Relaxed structures from a DFT study of H2O adsorbed on bare C54-TiSi2(001)

They can include metastable forms and reference structures, such as a clean host or a free molecule. Learned potentials proposed many of the starting structures, and made any amorphous part.

A slab (2 H, 1 O, 64 Si and 32 Ti atoms), relaxed in r2SCAN+rVV10 with the first 48 atoms held:
99
Lattice="12.5473 0 0 -1.763 12.492 0 0 0 23" pbc="T T F"
Si 4.962 0.254 5
Ti 2.242 0.781 5
Si 12.07 1.307 5
Si 9.447 1.816 5
Ti 6.727 2.342 5
Si 4.008 2.869 5
Si 1.384 3.377 5
Ti 11.212 3.904 5
Si 8.493 4.43 5
Si 5.869 4.939 5
Ti 3.15 5.465 5
Si 0.43 5.992 5
Si 10.354 6.5 5
Ti 7.635 7.027 5
Si 4.915 7.553 5
Si 2.292 8.062 5
Ti -0.428 8.588 5
Si 9.4 9.115 5
Si 6.776 9.623 5
Ti 4.057 10.15 5
Si 1.337 10.676 5
Si -1.286 11.184 5
Ti 8.542 11.711 5
Si 5.822 12.238 5
Ti 0 0 7.127
Si 9.828 0.527 7.127
Si 7.204 1.035 7.127
Ti 4.485 1.562 7.127
Si 1.765 2.088 7.127
Si 11.689 2.596 7.127
Ti 8.97 3.123 7.127
Si 6.25 3.65 7.127
Si 3.627 4.158 7.127
Ti 0.907 4.684 7.127
Si 10.735 5.211 7.127
Si 8.112 5.719 7.127
Ti 5.392 6.246 7.127
Si 2.673 6.773 7.127
Si 0.049 7.281 7.127
Ti 9.877 7.808 7.127
Si 7.157 8.334 7.127
Si 4.534 8.842 7.127
Ti 1.815 9.369 7.127
Si -0.905 9.896 7.127
Si 9.019 10.404 7.127
Ti 6.299 10.931 7.127
Si 3.58 11.457 7.127
Si 0.956 11.965 7.127
Ti 6.271 0.001 9.249
Ti 2.694 3.122 9.246
Ti -0.88 6.248 9.246
Ti 8.085 9.37 9.25
Si 3.539 0.58 9.288
Si 0.905 1.07 9.26
Ti 10.762 1.563 9.347
Si 8.064 2.039 9.275
Si 5.435 2.543 9.292
Si -0.037 3.702 9.29
Si 9.87 4.194 9.257
Ti 7.181 4.684 9.343
Si 4.484 5.174 9.261
Si 1.854 5.667 9.289
Si 8.932 6.825 9.285
Si 6.3 7.313 9.265
Ti 3.603 7.805 9.347
Si 0.907 8.296 9.261
Si 10.819 8.791 9.291
Si 5.354 9.948 9.291
Si 2.722 10.431 9.259
Ti 0.025 10.929 9.347
Si 9.867 11.425 9.258
Si 7.237 11.927 9.323
Si 11.307 0.049 11.377
Ti 0.378 2.393 11.385
Si 10.262 3.106 11.379
Si 7.735 3.194 11.383
Ti 5.033 3.857 11.391
Ti 9.342 5.518 11.389
Si 6.65 6.198 11.399
Si 4.136 6.282 11.394
Ti 1.448 6.973 11.389
Ti 5.763 8.637 11.39
Si 3.062 9.318 11.393
Si 0.548 9.401 11.394
Ti 10.42 10.107 11.39
Ti 2.155 11.742 11.382
Si -0.495 12.455 11.395
Ti 8.577 0.737 11.485
Si 5.8 1.169 11.467
Si 3.129 1.943 11.466
Si 2.294 4.303 11.469
Si -0.468 5.072 11.47
Si 11.25 7.433 11.466
Si 8.525 8.156 11.452
Si 7.693 10.513 11.485
Si 4.885 11.284 11.455
O 8.676 0.623 13.682
H 7.326 12.266 13.899
H 7.751 0.541 13.955

A slab (2 H, 1 O, 64 Si and 32 Ti atoms), relaxed in r2SCAN+rVV10 with the first 48 atoms held:
99
Lattice="12.5473 0 0 -1.763 12.492 0 0 0 23" pbc="T T F"
Si 4.962 0.254 5
Ti 2.242 0.781 5
Si 12.07 1.307 5
Si 9.447 1.816 5
Ti 6.727 2.342 5
Si 4.008 2.869 5
Si 1.384 3.377 5
Ti 11.212 3.904 5
Si 8.493 4.43 5
Si 5.869 4.939 5
Ti 3.15 5.465 5
Si 0.43 5.992 5
Si 10.354 6.5 5
Ti 7.635 7.027 5
Si 4.915 7.553 5
Si 2.292 8.062 5
Ti -0.428 8.588 5
Si 9.4 9.115 5
Si 6.776 9.623 5
Ti 4.057 10.15 5
Si 1.337 10.676 5
Si -1.286 11.184 5
Ti 8.542 11.711 5
Si 5.822 12.238 5
Ti 0 0 7.127
Si 9.828 0.527 7.127
Si 7.204 1.035 7.127
Ti 4.485 1.562 7.127
Si 1.765 2.088 7.127
Si 11.689 2.596 7.127
Ti 8.97 3.123 7.127
Si 6.25 3.65 7.127
Si 3.627 4.158 7.127
Ti 0.907 4.684 7.127
Si 10.735 5.211 7.127
Si 8.112 5.719 7.127
Ti 5.392 6.246 7.127
Si 2.673 6.773 7.127
Si 0.049 7.281 7.127
Ti 9.877 7.808 7.127
Si 7.157 8.334 7.127
Si 4.534 8.842 7.127
Ti 1.815 9.369 7.127
Si -0.905 9.896 7.127
Si 9.019 10.404 7.127
Ti 6.299 10.931 7.127
Si 3.58 11.457 7.127
Si 0.956 11.965 7.127
Ti 6.276 0.001 9.246
Ti 2.699 3.122 9.249
Ti -0.879 6.245 9.249
Ti 8.086 9.368 9.246
Si 3.534 0.58 9.292
Si 0.905 1.084 9.274
Ti 10.755 1.561 9.347
Si 8.064 2.053 9.26
Si 5.431 2.543 9.288
Si -0.031 3.688 9.323
Si 9.888 4.19 9.259
Ti 7.182 4.686 9.347
Si 4.484 5.184 9.259
Si 1.851 5.666 9.29
Si 8.935 6.824 9.291
Si 6.3 7.319 9.261
Ti 3.603 7.81 9.347
Si 0.906 8.303 9.265
Si 10.822 8.791 9.286
Si 5.352 9.948 9.289
Si 2.722 10.442 9.261
Ti 0.026 10.932 9.343
Si 9.883 11.422 9.258
Si 7.244 11.913 9.29
Si 11.257 0.02 11.379
Ti 8.592 0.73 11.386
Si 10.208 3.072 11.378
Si 7.7 3.16 11.395
Ti 5.048 3.871 11.382
Ti 9.334 5.508 11.391
Si 6.658 6.214 11.395
Si 4.145 6.296 11.394
Ti 1.443 6.977 11.389
Ti 5.759 8.642 11.389
Si 3.07 9.333 11.394
Si 0.556 9.418 11.399
Ti 10.412 10.099 11.39
Ti 2.174 11.759 11.392
Si -0.527 12.423 11.383
Si 5.842 1.179 11.467
Si 3.165 1.954 11.467
Ti 0.391 2.386 11.484
Si 2.32 4.331 11.454
Si -0.488 5.102 11.483
Si 11.23 7.459 11.452
Si 8.505 8.183 11.466
Si 7.674 10.544 11.469
Si 4.914 11.312 11.469
O 0.291 2.511 13.68
H 1.214 2.632 13.948
H -0.155 3.345 13.891

A slab (2 H, 1 O, 64 Si and 32 Ti atoms), relaxed in r2SCAN+rVV10 with the first 48 atoms held:
99
Lattice="12.5473 0 0 -1.763 12.492 0 0 0 23" pbc="T T F"
Si 4.962 0.254 5
Ti 2.242 0.781 5
Si 12.07 1.307 5
Si 9.447 1.816 5
Ti 6.727 2.342 5
Si 4.008 2.869 5
Si 1.384 3.377 5
Ti 11.212 3.904 5
Si 8.493 4.43 5
Si 5.869 4.939 5
Ti 3.15 5.465 5
Si 0.43 5.992 5
Si 10.354 6.5 5
Ti 7.635 7.027 5
Si 4.915 7.553 5
Si 2.292 8.062 5
Ti -0.428 8.588 5
Si 9.4 9.115 5
Si 6.776 9.623 5
Ti 4.057 10.15 5
Si 1.337 10.676 5
Si -1.286 11.184 5
Ti 8.542 11.711 5
Si 5.822 12.238 5
Ti 0 0 7.127
Si 9.828 0.527 7.127
Si 7.204 1.035 7.127
Ti 4.485 1.562 7.127
Si 1.765 2.088 7.127
Si 11.689 2.596 7.127
Ti 8.97 3.123 7.127
Si 6.25 3.65 7.127
Si 3.627 4.158 7.127
Ti 0.907 4.684 7.127
Si 10.735 5.211 7.127
Si 8.112 5.719 7.127
Ti 5.392 6.246 7.127
Si 2.673 6.773 7.127
Si 0.049 7.281 7.127
Ti 9.877 7.808 7.127
Si 7.157 8.334 7.127
Si 4.534 8.842 7.127
Ti 1.815 9.369 7.127
Si -0.905 9.896 7.127
Si 9.019 10.404 7.127
Ti 6.299 10.931 7.127
Si 3.58 11.457 7.127
Si 0.956 11.965 7.127
Ti 6.27 0.002 9.246
Ti 2.695 3.124 9.25
Ti 11.662 6.246 9.247
Ti 8.09 9.371 9.247
Si 3.54 0.581 9.295
Si 0.909 1.062 9.259
Ti 10.758 1.56 9.347
Si 8.054 2.053 9.255
Si 5.423 2.557 9.318
Si -0.039 3.704 9.287
Si 9.873 4.192 9.26
Ti 7.183 4.685 9.349
Si 4.487 5.165 9.279
Si 1.856 5.669 9.288
Si 8.932 6.826 9.29
Si 6.295 7.319 9.259
Ti 3.604 7.81 9.337
Si 0.907 8.298 9.262
Si 10.824 8.791 9.289
Si 5.353 9.95 9.289
Si 2.725 10.436 9.265
Ti 0.027 10.929 9.348
Si 9.877 11.419 9.261
Si 7.243 11.914 9.291
Si 11.283 0.032 11.394
Ti 8.601 0.736 11.391
Ti 0.34 2.375 11.382
Si 10.236 3.085 11.395
Si 7.726 3.164 11.371
Si 2.206 4.303 11.449
Ti 9.342 5.513 11.385
Si 6.678 6.226 11.386
Si 4.145 6.334 11.385
Ti 1.451 6.977 11.394
Ti 5.765 8.644 11.392
Si 3.076 9.313 11.396
Si 0.561 9.407 11.396
Ti 10.42 10.098 11.389
Ti 2.187 11.757 11.391
Si -0.509 12.447 11.394
Si 5.872 1.167 11.473
Si 3.07 1.926 11.471
Ti 4.997 3.862 11.482
Si -0.461 5.068 11.47
Si 11.26 7.428 11.469
Si 8.504 8.195 11.471
Si 7.672 10.556 11.467
Si 4.939 11.296 11.457
O 5.027 3.895 13.681
H 4.259 3.361 13.933
H 4.84 4.796 13.976

A slab (2 H, 1 O, 64 Si and 32 Ti atoms), relaxed in rev-vdW-DF2 with the first 48 atoms held:
99
Lattice="12.6175 0 0 -1.7729 12.5619 0 0 0 23.1288" pbc="T T F"
Si 4.99 0.255 5.028
Ti 2.255 0.785 5.028
Si 12.138 1.314 5.028
Si 9.5 1.826 5.028
Ti 6.765 2.355 5.028
Si 4.03 2.885 5.028
Si 1.392 3.396 5.028
Ti 11.275 3.926 5.028
Si 8.541 4.455 5.028
Si 5.902 4.967 5.028
Ti 3.168 5.496 5.028
Si 0.432 6.026 5.028
Si 10.412 6.536 5.028
Ti 7.678 7.066 5.028
Si 4.942 7.595 5.028
Si 2.305 8.107 5.028
Ti -0.43 8.636 5.028
Si 9.453 9.166 5.028
Si 6.814 9.677 5.028
Ti 4.08 10.207 5.028
Si 1.344 10.736 5.028
Si -1.293 11.247 5.028
Ti 8.59 11.777 5.028
Si 5.855 12.306 5.028
Ti 0 0 7.167
Si 9.883 0.53 7.167
Si 7.244 1.041 7.167
Ti 4.51 1.571 7.167
Si 1.775 2.1 7.167
Si 11.755 2.611 7.167
Ti 9.02 3.141 7.167
Si 6.285 3.67 7.167
Si 3.647 4.181 7.167
Ti 0.912 4.71 7.167
Si 10.795 5.24 7.167
Si 8.157 5.751 7.167
Ti 5.422 6.281 7.167
Si 2.688 6.811 7.167
Si 0.049 7.322 7.167
Ti 9.932 7.852 7.167
Si 7.197 8.381 7.167
Si 4.559 8.892 7.167
Ti 1.825 9.421 7.167
Si -0.91 9.951 7.167
Si 9.069 10.462 7.167
Ti 6.334 10.992 7.167
Si 3.6 11.521 7.167
Si 0.961 12.032 7.167
Ti 6.311 0 9.299
Si 3.561 0.58 9.342
Si 0.906 1.084 9.328
Si 8.112 2.071 9.312
Si 5.455 2.56 9.338
Ti 2.715 3.139 9.302
Si 9.939 4.207 9.312
Si 4.514 5.218 9.312
Si 1.854 5.703 9.338
Ti -0.884 6.281 9.302
Si 8.992 6.859 9.34
Si 6.332 7.353 9.313
Si 0.915 8.355 9.317
Si 10.877 8.843 9.335
Ti 8.133 9.42 9.299
Si 5.39 10 9.339
Si 2.734 10.493 9.313
Si 9.943 11.492 9.31
Si 7.278 11.983 9.338
Ti 10.816 1.569 9.39
Si -0.024 3.706 9.375
Ti 7.223 4.712 9.391
Ti 3.625 7.854 9.391
Ti 0.026 10.992 9.386
Si 11.318 0.041 11.446
Ti 8.634 0.743 11.439
Si 10.277 3.071 11.444
Ti 5.066 3.898 11.436
Ti 9.397 5.532 11.444
Ti 1.446 7.025 11.443
Ti 5.8 8.681 11.443
Ti 10.462 10.163 11.442
Ti 2.199 11.818 11.445
Si -0.513 12.474 11.448
Si 5.863 1.195 11.529
Si 3.194 1.956 11.535
Ti 0.4 2.391 11.538
Si 7.739 3.198 11.46
Si 2.311 4.37 11.51
Si -0.471 5.128 11.549
Si 6.704 6.229 11.46
Si 4.161 6.35 11.459
Si 11.281 7.511 11.515
Si 8.568 8.219 11.528
Si 3.095 9.365 11.459
Si 0.552 9.491 11.464
Si 7.696 10.617 11.528
Si 4.964 11.365 11.53
O 0.338 2.524 13.751
H 1.28 2.634 14.001
H -0.093 3.375 13.971

A slab (2 H, 1 O, 64 Si and 32 Ti atoms), relaxed in vdW-DF2 with the first 48 atoms held:
99
Lattice="12.8861 0 0 -1.8106 12.8293 0 0 0 23.621" pbc="T T F"
Si 5.096 0.261 5.135
Ti 2.303 0.802 5.135
Si 12.396 1.342 5.135
Si 9.702 1.865 5.135
Ti 6.909 2.405 5.135
Si 4.116 2.946 5.135
Si 1.421 3.468 5.135
Ti 11.515 4.009 5.135
Si 8.722 4.55 5.135
Si 6.028 5.072 5.135
Ti 3.235 5.613 5.135
Si 0.442 6.154 5.135
Si 10.634 6.676 5.135
Ti 7.841 7.217 5.135
Si 5.048 7.757 5.135
Si 2.354 8.28 5.135
Ti -0.44 8.82 5.135
Si 9.654 9.361 5.135
Si 6.959 9.883 5.135
Ti 4.166 10.424 5.135
Si 1.373 10.964 5.135
Si -1.321 11.486 5.135
Ti 8.773 12.027 5.135
Si 5.979 12.568 5.135
Ti 0 0 7.319
Si 10.093 0.541 7.319
Si 7.399 1.063 7.319
Ti 4.606 1.604 7.319
Si 1.813 2.144 7.319
Si 12.005 2.666 7.319
Ti 9.212 3.207 7.319
Si 6.419 3.749 7.319
Si 3.725 4.27 7.319
Ti 0.931 4.811 7.319
Si 11.025 5.352 7.319
Si 8.331 5.873 7.319
Ti 5.538 6.415 7.319
Si 2.745 6.956 7.319
Si 0.05 7.478 7.319
Ti 10.144 8.019 7.319
Si 7.35 8.559 7.319
Si 4.656 9.081 7.319
Ti 1.864 9.622 7.319
Si -0.929 10.163 7.319
Si 9.262 10.685 7.319
Ti 6.469 11.226 7.319
Si 3.677 11.766 7.319
Si 0.982 12.288 7.319
Si 10.008 4.325 9.448
Si 4.67 5.305 9.43
Si 2.725 10.741 9.434
Si 3.611 0.631 9.47
Ti 11.042 1.61 9.511
Si 8.284 2.202 9.54
Si 5.597 2.58 9.475
Si 0.147 3.705 9.512
Si 1.755 5.913 9.488
Si 9.12 7.028 9.512
Si 6.477 7.44 9.532
Ti 3.693 8.023 9.537
Si 0.916 8.598 9.531
Si 11.169 9.008 9.516
Si 5.643 10.135 9.49
Si 10.254 11.719 9.457
Si 7.289 12.332 9.495
Si 0.915 1.02 9.566
Ti 2.779 3.236 9.56
Ti 7.334 4.828 9.584
Ti 11.97 6.367 9.589
Ti 8.312 9.652 9.579
Ti 0.068 11.199 9.567
Ti 4.627 12.794 9.586
Si 11.389 3.736 11.302
Si 3.974 10.11 11.445
Si 8.956 12.391 11.379
Si 3.478 6 11.45
Ti 8.538 0.791 11.639
Ti 5.13 3.943 11.563
Ti 9.608 5.671 11.616
Ti 1.198 7.147 11.636
Ti 6.203 8.884 11.635
Ti 10.654 10.368 11.61
Ti 2.251 12.117 11.573
Si 5.835 1.465 11.717
Si 3.363 1.783 11.692
Ti 0.627 2.348 11.746
Si 8.161 3.4 11.713
Si -0.682 12.555 11.681
Si 6.206 6.306 11.752
Si 11.378 7.892 11.759
Si 8.901 8.153 11.753
Si 1.291 9.719 11.76
Si 2.618 3.909 12.456
Si 8.199 10.297 12.52
Si 12.065 5.769 12.558
Si 4.743 12.192 12.557
O 0.042 2.058 13.912
H 0.316 1.181 14.236
H 0.398 2.722 14.53

A slab (2 H, 1 O, 64 Si and 32 Ti atoms), relaxed in optB88-vdW with the first 48 atoms held:
99
Lattice="12.6778 0 0 -1.7814 12.6219 0 0 0 23.2392" pbc="T T F"
Si 5.014 0.257 5.052
Ti 2.265 0.789 5.052
Si 12.195 1.321 5.052
Si 9.545 1.835 5.052
Ti 6.797 2.366 5.052
Si 4.05 2.899 5.052
Si 1.398 3.412 5.052
Ti 11.329 3.945 5.052
Si 8.581 4.476 5.052
Si 5.93 4.99 5.052
Ti 3.183 5.522 5.052
Si 0.434 6.054 5.052
Si 10.462 6.568 5.052
Ti 7.714 7.1 5.052
Si 4.966 7.632 5.052
Si 2.316 8.146 5.052
Ti -0.433 8.677 5.052
Si 9.498 9.21 5.052
Si 6.847 9.723 5.052
Ti 4.099 10.256 5.052
Si 1.351 10.787 5.052
Si -1.299 11.3 5.052
Ti 8.631 11.833 5.052
Si 5.883 12.365 5.052
Ti 0 0 7.201
Si 9.93 0.532 7.201
Si 7.279 1.046 7.201
Ti 4.532 1.578 7.201
Si 1.783 2.11 7.201
Si 11.811 2.623 7.201
Ti 9.063 3.156 7.201
Si 6.315 3.688 7.201
Si 3.665 4.201 7.201
Ti 0.916 4.733 7.201
Si 10.847 5.265 7.201
Si 8.196 5.779 7.201
Ti 5.448 6.311 7.201
Si 2.701 6.843 7.201
Si 0.049 7.357 7.201
Ti 9.98 7.889 7.201
Si 7.231 8.421 7.201
Si 4.581 8.934 7.201
Ti 1.834 9.466 7.201
Si -0.914 9.999 7.201
Si 9.113 10.512 7.201
Ti 6.364 11.045 7.201
Si 3.617 11.576 7.201
Si 0.966 12.089 7.201
Ti 6.342 0.004 9.336
Ti 2.727 3.152 9.337
Si 9.981 4.227 9.348
Si 4.542 5.248 9.349
Ti -0.886 6.313 9.346
Ti 8.17 9.461 9.335
Si 9.996 11.55 9.347
Si 3.572 0.595 9.373
Si 0.907 1.096 9.37
Ti 10.868 1.575 9.431
Si 8.157 2.077 9.356
Si 5.484 2.565 9.366
Si -0.019 3.726 9.423
Ti 7.257 4.736 9.448
Si 1.864 5.721 9.385
Si 9.034 6.898 9.37
Si 6.356 7.394 9.355
Ti 3.642 7.892 9.435
Si 0.927 8.389 9.362
Si 10.932 8.875 9.361
Si 5.417 10.055 9.382
Si 2.739 10.545 9.35
Ti 0.026 11.045 9.448
Si 7.306 12.034 9.385
Ti 8.662 0.727 11.474
Si 10.358 3.12 11.483
Si 7.827 3.191 11.516
Ti 5.129 3.92 11.454
Ti 9.411 5.556 11.467
Si 4.158 6.346 11.508
Si 6.692 6.29 11.516
Ti 1.448 7.037 11.48
Ti 5.833 8.748 11.476
Si 0.612 9.51 11.522
Si 3.149 9.46 11.509
Ti 10.538 10.209 11.458
Ti 2.168 11.88 11.465
Si -0.589 12.555 11.502
Si 9.536 12.615 11.497
Si 5.852 1.223 11.573
Si 3.243 1.972 11.589
Ti 0.411 2.414 11.572
Si 2.372 4.333 11.597
Si 11.301 7.59 11.561
Si 8.635 8.234 11.573
Si 7.804 10.577 11.635
Si 4.909 11.514 11.643
Si -0.555 5.272 11.682
O 0.273 2.578 13.783
H -0.106 3.464 13.957
H 1.198 2.626 14.093

A slab (2 H, 1 O, 64 Si and 32 Ti atoms), relaxed in RPBE with the first 48 atoms held:
99
Lattice="12.7079 0 0 -1.7856 12.6519 0 0 0 23.2944" pbc="T T F"
Si 5.026 0.257 5.064
Ti 2.271 0.791 5.064
Si 12.225 1.324 5.064
Si 9.568 1.839 5.064
Ti 6.813 2.372 5.064
Si 4.059 2.906 5.064
Si 1.402 3.42 5.064
Ti 11.355 3.954 5.064
Si 8.602 4.487 5.064
Si 5.944 5.002 5.064
Ti 3.19 5.535 5.064
Si 0.435 6.069 5.064
Si 10.486 6.583 5.064
Ti 7.733 7.117 5.064
Si 4.978 7.65 5.064
Si 2.321 8.165 5.064
Ti -0.433 8.698 5.064
Si 9.52 9.232 5.064
Si 6.863 9.746 5.064
Ti 4.109 10.28 5.064
Si 1.354 10.813 5.064
Si -1.302 11.327 5.064
Ti 8.651 11.861 5.064
Si 5.896 12.395 5.064
Ti 0 0 7.218
Si 9.954 0.534 7.218
Si 7.296 1.048 7.218
Ti 4.542 1.582 7.218
Si 1.788 2.115 7.218
Si 11.839 2.629 7.218
Ti 9.085 3.163 7.218
Si 6.33 3.697 7.218
Si 3.673 4.211 7.218
Ti 0.919 4.744 7.218
Si 10.872 5.278 7.218
Si 8.216 5.792 7.218
Ti 5.461 6.326 7.218
Si 2.707 6.86 7.218
Si 0.05 7.374 7.218
Ti 10.003 7.908 7.218
Si 7.249 8.441 7.218
Si 4.592 8.955 7.218
Ti 1.838 9.489 7.218
Si -0.917 10.023 7.218
Si 9.134 10.537 7.218
Ti 6.38 11.071 7.218
Si 3.626 11.604 7.218
Si 0.968 12.118 7.218
Ti 6.356 0 9.361
Si 3.581 0.586 9.412
Si 0.915 1.095 9.396
Si 8.168 2.084 9.378
Si 5.499 2.577 9.408
Ti 2.735 3.162 9.364
Si -0.029 3.734 9.45
Si 10.013 4.239 9.376
Si 4.543 5.254 9.378
Si 1.873 5.742 9.409
Ti -0.89 6.326 9.364
Si 9.051 6.91 9.41
Si 6.379 7.408 9.379
Si 0.919 8.413 9.383
Si 10.959 8.905 9.405
Ti 8.19 9.488 9.361
Si 5.423 10.073 9.409
Si 2.756 10.57 9.379
Si 10.011 11.572 9.376
Si 7.335 12.067 9.409
Ti 10.893 1.58 9.458
Ti 7.274 4.746 9.458
Ti 3.65 7.91 9.458
Ti 0.026 11.071 9.453
Si 11.398 0.03 11.52
Ti 8.693 0.747 11.524
Si 10.346 3.104 11.517
Si 7.795 3.211 11.534
Ti 5.101 3.925 11.52
Ti 9.465 5.574 11.528
Si 6.749 6.283 11.533
Si 4.191 6.385 11.534
Ti 1.452 7.075 11.527
Ti 5.844 8.745 11.529
Si 3.116 9.442 11.533
Si 0.558 9.549 11.537
Ti 10.534 10.234 11.527
Ti 2.217 11.904 11.53
Si -0.52 12.574 11.521
Si 5.902 1.207 11.603
Si 3.22 1.963 11.605
Ti 0.409 2.412 11.635
Si 2.328 4.4 11.587
Si -0.476 5.162 11.623
Si 11.357 7.564 11.591
Si 8.632 8.275 11.601
Si 7.747 10.695 11.603
Si 5.004 11.444 11.603
O 0.347 2.575 13.92
H 1.289 2.725 14.128
H -0.082 3.436 14.091

The free adsorbate (2 H and 1 O atoms), relaxed in optB88-vdW:
3
pbc="F F F"
O 0.026 0.393 0.045
H -0.775 -0.143 -0.055
H 0.749 -0.25 0.011

A slab (64 Si and 32 Ti atoms), relaxed in vdW-DF2 with the first 48 atoms held:
96
Lattice="12.8861 0 0 -1.8106 12.8293 0 0 0 23.621" pbc="T T F"
Si 5.096 0.261 5.135
Ti 2.303 0.802 5.135
Si 12.396 1.342 5.135
Si 9.702 1.865 5.135
Ti 6.909 2.405 5.135
Si 4.116 2.946 5.135
Si 1.421 3.468 5.135
Ti 11.515 4.009 5.135
Si 8.722 4.55 5.135
Si 6.028 5.072 5.135
Ti 3.235 5.613 5.135
Si 0.442 6.154 5.135
Si 10.634 6.676 5.135
Ti 7.841 7.217 5.135
Si 5.048 7.757 5.135
Si 2.354 8.28 5.135
Ti -0.44 8.82 5.135
Si 9.654 9.361 5.135
Si 6.959 9.883 5.135
Ti 4.166 10.424 5.135
Si 1.373 10.964 5.135
Si -1.321 11.486 5.135
Ti 8.773 12.027 5.135
Si 5.979 12.568 5.135
Ti 0 0 7.319
Si 10.093 0.541 7.319
Si 7.399 1.063 7.319
Ti 4.606 1.604 7.319
Si 1.813 2.144 7.319
Si 12.005 2.666 7.319
Ti 9.212 3.207 7.319
Si 6.419 3.749 7.319
Si 3.725 4.27 7.319
Ti 0.931 4.811 7.319
Si 11.025 5.352 7.319
Si 8.331 5.873 7.319
Ti 5.538 6.415 7.319
Si 2.745 6.956 7.319
Si 0.05 7.478 7.319
Ti 10.144 8.019 7.319
Si 7.35 8.559 7.319
Si 4.656 9.081 7.319
Ti 1.864 9.622 7.319
Si -0.929 10.163 7.319
Si 9.262 10.685 7.319
Ti 6.469 11.226 7.319
Si 3.677 11.766 7.319
Si 0.982 12.288 7.319
Si 4.688 5.3 9.441
Si 2.718 10.738 9.439
Si 3.609 0.63 9.481
Si 0.924 1.015 9.538
Ti 11.048 1.604 9.511
Si 8.285 2.191 9.537
Si 5.604 2.581 9.484
Si 0.104 3.714 9.495
Si 10.036 4.318 9.455
Si 1.761 5.905 9.489
Si 9.127 7.034 9.504
Si 6.471 7.439 9.535
Ti 3.698 8.021 9.528
Si 0.923 8.598 9.533
Si 11.163 9.005 9.509
Si 5.639 10.131 9.491
Si 10.254 11.717 9.456
Si 7.294 12.322 9.493
Ti 2.769 3.24 9.577
Ti 7.355 4.82 9.587
Ti 11.973 6.382 9.581
Ti 8.312 9.654 9.581
Ti 0.051 11.215 9.587
Ti 4.631 12.798 9.577
Si 11.308 3.65 11.398
Si 3.46 5.967 11.434
Si 3.93 10.061 11.445
Si 8.972 12.38 11.393
Ti 8.547 0.77 11.636
Ti 0.661 2.432 11.636
Ti 5.147 3.938 11.584
Ti 9.606 5.673 11.604
Ti 1.198 7.15 11.634
Ti 6.197 8.884 11.635
Ti 10.677 10.364 11.608
Ti 2.254 12.102 11.578
Si 5.841 1.452 11.722
Si 3.371 1.758 11.718
Si 8.239 3.38 11.716
Si 6.295 6.29 11.741
Si 8.902 8.158 11.742
Si 1.16 9.738 11.745
Si -0.816 12.651 11.715
Si 11.376 7.876 11.751
Si 2.649 3.88 12.511
Si -0.807 5.738 12.517
Si 8.204 10.296 12.517
Si 4.748 12.154 12.51
